Relaxed structures: P4/nmm NaMgAs(101) on C2/m Ga2O3(100)

2 cells of NaMgAs(101) on 4 of Ga2O3(100), with [10-1] along [021]; the film is strained by +1.9% and −4.6% in the plane and +0.3% along its normal. The learned potential PET-MAD placed the film on the substrate, for up to three pairs of terminations. DFT then relaxed up to 6 Å on each side of the interface, with the rest of the substrate held and the rest of the film rigid, and the same atoms of each slab alone.

The interface (20 As, 64 Ga, 20 Mg, 20 Na and 96 O atoms), relaxed in r2SCAN+rVV10:
220
Lattice="6.0793 5.807 0 -6.0793 5.807 0 0 0 56" pbc="T T F"
O -4.56 4.522 7.481
O -1.52 4.522 7.481
O 1.52 4.522 7.481
O 4.559 4.522 7.481
O -4.562 7.026 7.462
O -1.522 7.026 7.462
O 1.518 7.026 7.462
O 4.557 7.026 7.462
Ga -3.042 5.777 7.739
Ga -0.002 5.777 7.739
Ga 3.038 5.777 7.739
Ga -0.002 11.584 7.739
Ga -1.52 2.866 8.34
Ga 1.519 2.866 8.34
Ga -1.52 8.673 8.34
Ga 1.519 8.673 8.34
O 0 2.854 9.402
O -3.04 8.661 9.402
O 0 8.661 9.402
O 3.039 8.661 9.402
O -3.04 5.8 9.63
O 0 5.8 9.63
O 3.04 5.8 9.63
O 0 11.607 9.63
Ga -4.559 5.769 10.645
Ga -1.52 5.769 10.645
Ga 1.52 5.769 10.645
Ga 4.559 5.769 10.645
Ga -3.042 2.958 11.351
Ga -0.002 2.958 11.351
Ga 3.038 2.958 11.351
Ga -0.002 8.765 11.351
O -1.522 4.153 11.486
O 1.518 4.153 11.486
O -1.522 9.96 11.486
O 1.518 9.96 11.486
O -1.521 1.573 11.555
O 1.519 1.573 11.555
O -1.521 7.38 11.555
O 1.519 7.38 11.555
O 0 2.749 13.374
O -3.04 8.556 13.374
O 0 8.556 13.374
O 3.04 8.556 13.374
O 0 0.141 13.462
O -3.04 5.948 13.462
O 0 5.948 13.462
O 3.04 5.948 13.462
Ga -4.559 7.16 13.542
Ga -1.52 7.16 13.542
Ga 1.52 7.16 13.542
Ga 4.559 7.16 13.542
Ga -3.04 4.341 14.35
Ga 0 4.341 14.35
Ga 3.04 4.341 14.35
Ga 0 10.148 14.35
O -1.52 4.299 15.389
O 1.52 4.299 15.389
O -1.52 10.106 15.389
O 1.52 10.106 15.389
O -1.52 1.485 15.472
O 1.52 1.485 15.472
O -1.52 7.292 15.472
O 1.52 7.292 15.472
Ga 0 1.442 16.511
Ga -3.04 7.249 16.511
Ga 0 7.249 16.511
Ga 3.04 7.249 16.511
Ga -4.559 4.431 17.319
Ga -1.52 4.431 17.319
Ga 1.52 4.431 17.319
Ga 4.559 4.431 17.319
O -3.04 5.643 17.399
O 0 5.643 17.399
O 3.04 5.643 17.399
O 0 11.45 17.399
O -3.04 3.035 17.487
O 0 3.035 17.487
O 3.04 3.035 17.487
O 0 8.842 17.487
O -1.52 4.206 19.316
O 1.52 4.206 19.316
O -1.52 10.013 19.316
O 1.52 10.013 19.316
O -1.52 1.599 19.404
O 1.52 1.599 19.404
O -1.52 7.405 19.404
O 1.52 7.405 19.404
Ga 0 2.811 19.483
Ga -3.04 8.618 19.483
Ga 0 8.618 19.483
Ga 3.04 8.618 19.483
Ga -4.559 5.799 20.291
Ga -1.52 5.799 20.291
Ga 1.52 5.799 20.291
Ga 4.559 5.799 20.291
O -3.04 5.756 21.33
O 0 5.756 21.33
O 3.04 5.756 21.33
O 0 11.563 21.33
O -3.04 2.943 21.414
O 0 2.943 21.414
O 3.04 2.943 21.414
O 0 8.749 21.414
Ga -1.52 2.9 22.453
Ga 1.52 2.9 22.453
Ga -1.52 8.707 22.453
Ga 1.52 8.707 22.453
Ga 0 0.081 23.26
Ga -3.04 5.888 23.26
Ga 0 5.888 23.26
Ga 3.04 5.888 23.26
O -4.559 7.1 23.34
O -1.52 7.1 23.34
O 1.52 7.1 23.34
O 4.559 7.1 23.34
O -4.559 4.492 23.428
O -1.52 4.492 23.428
O 1.52 4.492 23.428
O 4.559 4.492 23.428
O 3.048 5.639 25.228
O -3.026 3.095 25.285
O 0.011 3.083 25.325
O -3.025 5.69 25.272
O -0.022 5.674 25.261
O 0.018 11.472 25.252
O 3.042 3.037 25.367
Ga -1.513 4.296 25.439
Ga 1.529 4.263 25.424
O -0.001 8.883 25.363
Ga -1.526 10.059 25.417
Ga 1.535 10.092 25.425
Ga 3.06 7.275 26.085
Ga 0.052 1.469 26.173
Ga -0.065 7.27 26.231
Ga -3.018 7.254 26.304
O -1.512 1.449 27.128
O 1.545 7.198 27.1
O 1.511 1.448 27.289
O -4.495 4.431 27.354
O -1.514 4.38 27.398
O 1.519 4.381 27.361
O 4.543 4.373 27.353
O -1.518 7.237 27.365
Ga 0.027 10.168 28.321
Ga 0.014 4.312 28.415
Ga 3.034 4.396 28.402
Ga -3.016 4.433 28.478
Ga 1.564 7.244 28.949
Ga -1.523 1.495 29
O 0.131 8.51 29.114
O 3.082 6.053 29.24
Ga -4.612 7.199 29.233
O -0.072 0.126 29.337
O -0.031 2.684 29.307
O 3.035 8.555 29.316
O 0.119 5.889 29.444
O -3.039 6.054 29.385
Ga -1.47 7.358 29.421
O 2.941 2.854 29.466
Mg 2.855 3.065 31.499
Na 5.294 5.233 31.454
Mg 0.048 5.637 31.477
Na 2.348 8.264 31.579
As -0.781 8.079 31.984
As 1.226 1.191 32.564
As 2.419 5.376 32.563
As -1.722 4.03 32.687
Mg -2.406 6.437 33.278
Mg 0.687 3.585 33.506
Na 4.327 7.061 34.034
Na 1.268 9.958 34.025
Na 3.713 3.709 34.856
Na 0.766 6.513 34.873
Mg 1.39 1.332 35.285
Mg -1.659 4.259 35.305
As -2.231 6.687 36.093
As 0.797 3.73 36.207
As -0.364 11.187 36.343
As 2.659 8.297 36.366
Mg -0.938 2.01 37.2
Mg -3.978 4.914 37.2
Na 2.687 5.452 37.688
Na -0.353 8.355 37.688
Na 2.178 2.112 38.55
Na -0.861 5.016 38.55
Mg 5.803 5.545 39.042
Mg 2.763 8.449 39.042
As -0.855 2.151 39.881
As -3.895 5.054 39.881
As 1.01 6.71 40.091
As -2.03 9.613 40.091
Mg 3.468 6.219 40.929
Mg 0.429 9.122 40.929
Na 1.013 3.854 41.417
Na -2.026 6.757 41.417
Na 0.505 0.514 42.279
Na -2.534 3.417 42.279
Mg 4.13 3.947 42.771
Mg 1.09 6.851 42.771
As 3.551 6.359 43.61
As 0.511 9.263 43.61
As -0.651 5.087 43.788
As -3.691 7.99 43.788
Mg 1.796 4.591 44.639
Mg -1.244 7.495 44.639
Na -0.611 2.261 45.097
Na -3.651 5.164 45.097
Na 1.929 7.608 45.936
Na -1.11 10.512 45.936
Mg -0.537 5.264 46.501
Mg -3.577 8.168 46.501
As 1.895 4.76 47.295
As -1.144 7.663 47.295
As -2.283 3.49 47.673
As -5.323 6.394 47.673
Mg 0.179 3.007 48.293
Mg -2.86 5.911 48.293
Na 3.914 6.466 48.5
Na 0.874 9.369 48.5

The strained slab of P4/nmm NaMgAs(101) alone (20 As, 20 Mg and 20 Na atoms), relaxed in r2SCAN+rVV10:
60
Lattice="6.0793 5.807 0 -6.0793 5.807 0 0 0 30.24" pbc="T T F"
Na 5.393 5.272 6.576
Na 2.353 8.174 6.573
Mg 0.017 5.822 6.797
Mg -3.023 8.725 6.796
As 2.485 5.344 7.42
As -0.554 8.247 7.42
As -1.695 4.069 7.782
As -4.734 6.973 7.782
Mg 0.739 3.569 8.574
Mg -2.301 6.472 8.574
Na 4.348 7.04 9.158
Na 1.318 9.942 9.155
Na 0.806 6.58 10.008
Na -2.227 9.482 10.001
Mg -1.593 4.241 10.448
Mg -4.633 7.144 10.448
As 0.867 3.755 11.298
As -2.172 6.658 11.297
As 2.733 8.284 11.498
As -0.306 11.188 11.498
Mg -0.876 1.998 12.341
Mg -3.916 4.902 12.341
Na 2.748 5.44 12.829
Na -0.291 8.344 12.829
Na -0.799 5.004 13.69
Na -3.839 7.907 13.69
Mg 2.825 8.437 14.183
Mg -0.214 11.341 14.183
As -0.794 2.139 15.022
As -3.833 5.043 15.022
As 1.072 6.698 15.232
As -1.968 9.601 15.232
Mg 3.53 6.207 16.069
Mg 0.49 9.111 16.069
Na 1.075 3.842 16.557
Na -1.964 6.745 16.557
Na -2.473 3.406 17.419
Na -5.512 6.309 17.419
Mg 1.152 6.839 17.912
Mg -1.887 9.742 17.912
As 3.613 6.348 18.75
As 0.573 9.251 18.75
As -0.589 5.075 18.928
As -3.629 7.978 18.928
Mg 1.858 4.579 19.779
Mg -1.182 7.483 19.779
Na -0.549 2.249 20.238
Na -3.589 5.153 20.238
Na 1.991 7.597 21.077
Na -1.048 10.5 21.077
Mg -0.475 5.253 21.642
Mg -3.515 8.156 21.642
As 1.957 4.748 22.435
As -1.082 7.651 22.435
As -2.221 3.479 22.814
As -5.261 6.382 22.814
Mg 0.241 2.995 23.434
Mg -2.798 5.899 23.434
Na 3.976 6.454 23.641
Na 0.936 9.357 23.641
